Relaxed crystal structures

MgMo2N4 (R-3m), relaxed in r2SCAN:
{"group": "R-3m", "cell": {"a": 2.912, "c": 27.344}, "sites": [["Mg", "3a", 0, 0, 0], ["Mo", "6c", 0, 0, 0.2374], ["N", "6c", 0, 0, 0.3823], ["N", "6c", 0, 0, 0.4748]]}

MgMo2N4 (P63/mmc), relaxed in r2SCAN:
{"group": "P6_3/mmc", "cell": {"a": 2.909, "c": 18.268}, "sites": [["Mg", "2a", 0, 0, 0], ["Mo", "4f", "2/3", "1/3", 0.1435], ["N", "4f", "1/3", "2/3", 0.0734], ["N", "4f", "1/3", "2/3", 0.2119]]}

Be3CrMo2N6 (Cm), relaxed in r2SCAN:
{"group": "Cm", "cell": {"a": 4.836, "b": 8.378, "c": 5.236, "beta": 107.89}, "sites": [["Cr", "2a", 0, 0, 0], ["Mo", "4b", -0.0006, 0.3332, -0.0017], ["Be", "2a", 0.4741, 0, 0.4292], ["Be", "4b", 0.4782, 0.338, 0.4293], ["N", "2a", 0.5944, 0, 0.756], ["N", "4b", 0.581, 0.3378, 0.7563], ["N", "2a", 0.7621, 0, 0.2708], ["N", "4b", 0.7549, 0.336, 0.2729]]}

MgBeMo2N4 (R3m), relaxed in r2SCAN:
{"group": "R3m", "cell": {"a": 2.885, "c": 30.902}, "sites": [["Mo", "3a", 0, 0, 0.3333], ["Mo", "3a", 0, 0, 0.1711], ["Mg", "3a", 0, 0, 0.7496], ["Be", "3a", 0, 0, 0.9094], ["N", "3a", 0, 0, 0.9603], ["N", "3a", 0, 0, 0.0425], ["N", "3a", 0, 0, 0.4632], ["N", "3a", 0, 0, 0.5484]]}

MgBeMo2N4 (P3m1), relaxed in r2SCAN:
{"group": "P3m1", "cell": {"a": 2.902, "c": 10.658}, "sites": [["Mo", "1a", 0, 0, 0], ["Mo", "1a", 0, 0, 0.4683], ["N", "1b", "1/3", "2/3", 0.1294], ["Be", "1c", "2/3", "1/3", 0.2032], ["N", "1c", "2/3", "1/3", 0.3541], ["N", "1c", "2/3", "1/3", 0.5936], ["Mg", "1b", "1/3", "2/3", 0.7016], ["N", "1b", "1/3", "2/3", 0.8854]]}

ZnBeMo2N4 (P3m1), relaxed in r2SCAN:
{"group": "P3m1", "cell": {"a": 2.886, "c": 10.665}, "sites": [["Mo", "1a", 0, 0, 0], ["Mo", "1a", 0, 0, 0.4688], ["N", "1b", "1/3", "2/3", 0.129], ["Be", "1c", "2/3", "1/3", 0.2041], ["N", "1c", "2/3", "1/3", 0.3542], ["N", "1c", "2/3", "1/3", 0.5944], ["Zn", "1b", "1/3", "2/3", 0.7076], ["N", "1b", "1/3", "2/3", 0.8853]]}

ZnMo3N6 (R3m), relaxed in r2SCAN:
{"group": "R3m", "cell": {"a": 2.907, "c": 39.241}, "sites": [["Zn", "3a", 0, 0, 0], ["Mo", "3a", 0, 0, 0.7346], ["Mo", "3a", 0, 0, 0.1664], ["Mo", "3a", 0, 0, 0.2654], ["N", "3a", 0, 0, 0.3685], ["N", "3a", 0, 0, 0.433], ["N", "3a", 0, 0, 0.4681], ["N", "3a", 0, 0, 0.5314], ["N", "3a", 0, 0, 0.5669], ["N", "3a", 0, 0, 0.6314]]}

ZnBe3Mo4N8 (R3m), relaxed in r2SCAN:
{"group": "R3m", "cell": {"a": 5.74, "c": 15.524}, "sites": [["Mo", "3a", 0, 0, 0], ["Mo", "9b", 0.4996, 0.5004, 0.0064], ["Zn", "3a", 0, 0, 0.4852], ["Be", "9b", 0.5028, 0.4972, 0.4821], ["N", "3a", 0, 0, 0.6006], ["N", "9b", 0.5022, 0.4978, 0.5894], ["N", "3a", 0, 0, 0.7653], ["N", "9b", 0.4891, 0.5109, 0.7589]]}

ZnBe3Mo4N8 (Cm), relaxed in PBEsol:
{"group": "Cm", "cell": {"a": 10.837, "b": 5.715, "c": 4.948, "beta": 107.77}, "sites": [["Mo", "2a", -0.007, 0, -0.005], ["Mo", "2a", -0.0043, 0.5, -0.0058], ["Mo", "4b", -0.0003, 0.2483, 0.497], ["Zn", "2a", 0.2167, 0, 0.476], ["Be", "2a", 0.2127, 0.5, 0.4707], ["Be", "4b", 0.2122, 0.2546, 0.9759], ["N", "2a", 0.3899, 0, 0.5866], ["N", "2a", 0.3745, 0.5, 0.5787], ["N", "4b", 0.3738, 0.2482, 0.0828], ["N", "2a", 0.1288, 0, 0.7755], ["N", "2a", 0.1365, 0.5, 0.7527], ["N", "4b", 0.1279, 0.2652, 0.2387]]}

ZnBe3Mo4N8 (R3m), relaxed in PBEsol:
{"group": "R3m", "cell": {"a": 5.713, "c": 15.48}, "sites": [["Mo", "3a", 0, 0, 0], ["Mo", "9b", 0.4994, 0.5006, 0.0067], ["Zn", "3a", 0, 0, 0.4852], ["Be", "9b", 0.5027, 0.4973, 0.4818], ["N", "3a", 0, 0, 0.6006], ["N", "9b", 0.5025, 0.4975, 0.5896], ["N", "3a", 0, 0, 0.7651], ["N", "9b", 0.489, 0.511, 0.7585]]}

ZnBe3Mo4N8 (Pm), relaxed in PBEsol:
{"group": "Pm", "cell": {"a": 4.954, "b": 2.853, "c": 10.313, "beta": 89.96}, "sites": [["Mo", "1a", 0, 0, 0], ["Mo", "1b", 0.5044, 0.5, 0.0038], ["N", "1a", 0.3353, 0, 0.1361], ["N", "1b", 0.8362, 0.5, 0.1343], ["Be", "1a", 0.6677, 0, 0.2113], ["Be", "1b", 0.1704, 0.5, 0.2104], ["N", "1a", 0.6653, 0, 0.3679], ["N", "1b", 0.1715, 0.5, 0.3665], ["Mo", "1a", 0.0004, 0, 0.483], ["Mo", "1b", 0.5022, 0.5, 0.4885], ["N", "1a", 0.6897, 0, 0.6216], ["N", "1b", 0.1463, 0.5, 0.6142], ["Zn", "1a", 0.3382, 0, 0.7149], ["Be", "1b", 0.8383, 0.5, 0.7069], ["N", "1a", 0.3373, 0, 0.8906], ["N", "1b", 0.8346, 0.5, 0.8748]]}

ZnBe3Mo4N8 (Pm), relaxed in r2SCAN:
{"group": "Pm", "cell": {"a": 4.977, "b": 2.866, "c": 10.346, "beta": 89.93}, "sites": [["Mo", "1a", 0, 0, 0], ["Mo", "1b", 0.5044, 0.5, 0.004], ["N", "1a", 0.3355, 0, 0.1372], ["N", "1b", 0.8359, 0.5, 0.1349], ["Be", "1a", 0.6674, 0, 0.2122], ["Be", "1b", 0.1704, 0.5, 0.2115], ["N", "1a", 0.6657, 0, 0.3682], ["N", "1b", 0.1705, 0.5, 0.3671], ["Mo", "1a", -0.0003, 0, 0.4837], ["Mo", "1b", 0.5019, 0.5, 0.4885], ["N", "1a", 0.6887, 0, 0.6227], ["N", "1b", 0.146, 0.5, 0.6153], ["Zn", "1a", 0.3372, 0, 0.7155], ["Be", "1b", 0.8382, 0.5, 0.7075], ["N", "1a", 0.3373, 0, 0.8911], ["N", "1b", 0.835, 0.5, 0.8747]]}
